Relaxed surfaces of YPd2Ga (Pnma)

Miller indices refer to the conventional cell with roughly a = 7.5 Å, b = 7.0 Å, c = 5.6 Å. A slab's termination, or an adsorbate's site, needn't be the most stable one. Unless it was free, the lattice is the bulk crystal's, which may come from another functional.

A (101) slab with O added as an adsorbate (8 Ga, 1 O, 16 Pd and 8 Y atoms), relaxed in RPBE with the first 17 atoms held:
33
Lattice="7.2353 0 0 0 9.3734 0 0 0 23.2996" pbc="T T F"
Y 5.426 2.872 6.672
Y 1.809 7.87 6.893
Pd 4.045 5.498 7.02
Pd 6.808 5.498 7.02
Ga 1.809 1.57 7.053
Ga 5.426 7.618 7.583
Pd 3.965 0.361 7.824
Pd 6.888 0.361 7.824
Ga 1.809 5.129 8.141
Pd 0.378 3.078 8.623
Pd 3.24 3.078 8.623
Pd 0.36 7.213 9.28
Pd 3.257 7.213 9.28
Ga 5.426 1.985 9.43
Y 5.426 5.089 9.601
Y 1.809 0.694 10.034
Y 5.426 8.68 10.766
Y 1.743 4.293 11.235
Ga 1.711 7.363 11.417
Pd 6.843 2.145 11.521
Pd 3.959 2.211 11.487
Pd 3.966 6.282 11.98
Pd 6.809 6.281 12.224
Ga 5.353 4.264 12.691
Pd 3.151 9.102 12.682
Pd 0.192 8.955 13.058
Ga 1.657 1.73 13.229
Pd 3.12 3.769 13.771
Pd 0.353 3.853 13.809
Ga 5.242 7.682 13.838
Y 5.4 1.542 13.893
Y 2.24 6.588 14.374
O 3.985 7.289 15.189

A (101) slab with O added as an adsorbate (8 Ga, 1 O, 16 Pd and 8 Y atoms), relaxed in RPBE with the first 17 atoms held:
33
Lattice="7.2353 0 0 0 9.3734 0 0 0 23.2996" pbc="T T F"
Y 5.426 2.872 6.672
Y 1.809 7.87 6.893
Pd 4.045 5.498 7.02
Pd 6.808 5.498 7.02
Ga 1.809 1.57 7.053
Ga 5.426 7.618 7.583
Pd 3.965 0.361 7.824
Pd 6.888 0.361 7.824
Ga 1.809 5.129 8.141
Pd 0.378 3.078 8.623
Pd 3.24 3.078 8.623
Pd 0.36 7.213 9.28
Pd 3.257 7.213 9.28
Ga 5.426 1.985 9.43
Y 5.426 5.089 9.601
Y 1.809 0.694 10.034
Y 5.426 8.68 10.766
Y 1.905 4.27 11.267
Ga 1.913 7.294 11.399
Pd 6.912 2.31 11.487
Pd 4.065 2.125 11.643
Pd 4.03 6.217 12.189
Pd 6.895 6.298 12.2
Pd 0.537 9.184 12.407
Ga 5.488 4.173 12.73
Pd 3.371 9.016 13.04
Ga 1.958 1.799 13.285
Pd 0.495 3.882 13.844
Ga 5.355 7.666 13.795
Pd 3.261 3.882 13.851
Y 5.952 1.231 14.097
Y 1.188 7.283 14.388
O 6.773 8.615 14.946

A (101) slab (8 Ga, 16 Pd and 8 Y atoms), relaxed in RPBE with the first 17 atoms held:
32
Lattice="7.2353 0 0 0 9.3734 0 0 0 23.2996" pbc="T T F"
Y 5.426 2.872 6.672
Y 1.809 7.87 6.893
Pd 4.045 5.498 7.02
Pd 6.808 5.498 7.02
Ga 1.809 1.57 7.053
Ga 5.426 7.618 7.583
Pd 3.965 0.361 7.824
Pd 6.888 0.361 7.824
Ga 1.809 5.129 8.141
Pd 0.378 3.078 8.623
Pd 3.24 3.078 8.623
Pd 0.36 7.213 9.28
Pd 3.257 7.213 9.28
Ga 5.426 1.985 9.43
Y 5.426 5.089 9.601
Y 1.809 0.694 10.034
Y 5.426 8.68 10.766
Y 1.803 4.279 11.198
Ga 1.805 7.393 11.366
Pd 6.874 2.146 11.52
Pd 3.975 2.152 11.52
Pd 3.985 6.285 12.173
Pd 6.853 6.287 12.176
Ga 5.42 4.236 12.67
Pd 0.336 9.004 12.976
Pd 3.266 9.004 12.976
Ga 1.806 1.751 13.216
Pd 0.416 3.867 13.785
Pd 3.181 3.87 13.78
Ga 5.417 7.786 13.755
Y 5.423 1.494 13.911
Y 1.801 6.489 14.128
